Relaxed structures: Ir(111) on BaO(001) (rock salt structure)

The metal film is strained to fit the substrate, and the learned potential PET-MAD placed it. DFT then relaxed the substrate's upper half and the film's two nearest planes, with the rest of the film rigid.

The substrate's slab alone (15 Ba and 15 O atoms), relaxed in r2SCAN+rVV10:
30
Lattice="3.9016 3.9016 0 -7.8033 11.7049 0 0 0 26.3686" pbc="T T F"
Ba -1.952 5.848 5.5
Ba 1.949 5.848 5.5
Ba -5.854 9.75 5.5
Ba -1.952 9.75 5.5
Ba -5.854 13.652 5.5
O -0.027 3.886 5.595
O 3.875 3.886 5.595
O -3.928 7.787 5.595
O -0.027 7.787 5.595
O -3.928 11.689 5.595
Ba 0 0 8.231
O 1.951 1.951 8.231
Ba 0 3.902 8.231
O -1.951 5.852 8.231
O 1.951 5.852 8.231
Ba -3.902 7.803 8.231
Ba 0 7.803 8.231
O -5.853 9.754 8.231
O -1.951 9.754 8.231
Ba -3.902 11.705 8.231
O -0.032 3.884 10.863
O 3.884 3.892 10.878
O -3.922 7.8 10.868
O -0.002 7.811 10.863
O -3.927 11.704 10.864
Ba -1.955 5.844 10.953
Ba 1.954 5.853 10.962
Ba -5.855 9.752 10.968
Ba -1.954 9.753 10.967
Ba -5.849 13.647 10.974

The substrate's slab alone (15 Ba and 15 O atoms), relaxed in r2SCAN+rVV10:
30
Lattice="3.9016 3.9016 0 -7.8033 11.7049 0 0 0 26.3686" pbc="T T F"
Ba -1.952 5.848 5.5
Ba 1.949 5.848 5.5
Ba -5.854 9.75 5.5
Ba -1.952 9.75 5.5
Ba -5.854 13.652 5.5
O -0.027 3.886 5.595
O 3.875 3.886 5.595
O -3.928 7.787 5.595
O -0.027 7.787 5.595
O -3.928 11.689 5.595
Ba 0 0 8.231
O 1.951 1.951 8.231
Ba 0 3.902 8.231
O -1.951 5.852 8.231
O 1.951 5.852 8.231
Ba -3.902 7.803 8.231
Ba 0 7.803 8.231
O -5.853 9.754 8.231
O -1.951 9.754 8.231
Ba -3.902 11.705 8.231
O 0.023 3.908 10.861
O -3.879 7.81 10.861
O 0.023 7.81 10.861
O -7.78 11.711 10.861
O -3.879 11.711 10.861
Ba 1.948 1.952 10.954
Ba -1.954 5.853 10.954
Ba 1.948 5.853 10.954
Ba -5.856 9.755 10.954
Ba -1.954 9.755 10.954

The strained film alone (48 Ir atoms), relaxed in r2SCAN+rVV10:
48
Lattice="3.9016 3.9016 0 -7.8033 11.7049 0 0 0 26.3686" pbc="T T F"
Ir -0.423 2.456 13.305
Ir 1.528 4.406 13.305
Ir -1.074 5.057 13.305
Ir -3.675 5.707 13.305
Ir 0.877 7.007 13.305
Ir -1.724 7.658 13.305
Ir -4.325 8.308 13.305
Ir -2.374 10.259 13.305
Ir -4.975 10.909 13.305
Ir -7.576 11.559 13.305
Ir -3.024 12.86 13.305
Ir -5.625 13.51 13.305
Ir 0.677 1.362 15.484
Ir 2.628 3.313 15.484
Ir 0.027 3.964 15.484
Ir -2.574 4.614 15.484
Ir 1.978 5.914 15.484
Ir -0.624 6.565 15.484
Ir -3.225 7.215 15.484
Ir -1.274 9.166 15.484
Ir -3.875 9.816 15.484
Ir -6.476 10.466 15.484
Ir -1.924 11.767 15.484
Ir -4.525 12.417 15.484
Ir 1.122 2.866 17.661
Ir -1.479 3.516 17.661
Ir 3.073 4.816 17.661
Ir 0.472 5.467 17.661
Ir -2.129 6.117 17.661
Ir -0.178 8.068 17.661
Ir -2.779 8.718 17.661
Ir -5.38 9.368 17.661
Ir -0.828 10.669 17.661
Ir -3.43 11.319 17.661
Ir -6.031 11.969 17.661
Ir -4.08 13.92 17.661
Ir -0.395 2.432 19.875
Ir 1.556 4.383 19.875
Ir -1.045 5.033 19.875
Ir -3.646 5.683 19.875
Ir 0.906 6.984 19.875
Ir -1.695 7.634 19.875
Ir -4.297 8.284 19.875
Ir -2.346 10.235 19.875
Ir -4.947 10.886 19.875
Ir -7.548 11.536 19.875
Ir -2.996 12.836 19.875
Ir -5.597 13.487 19.875
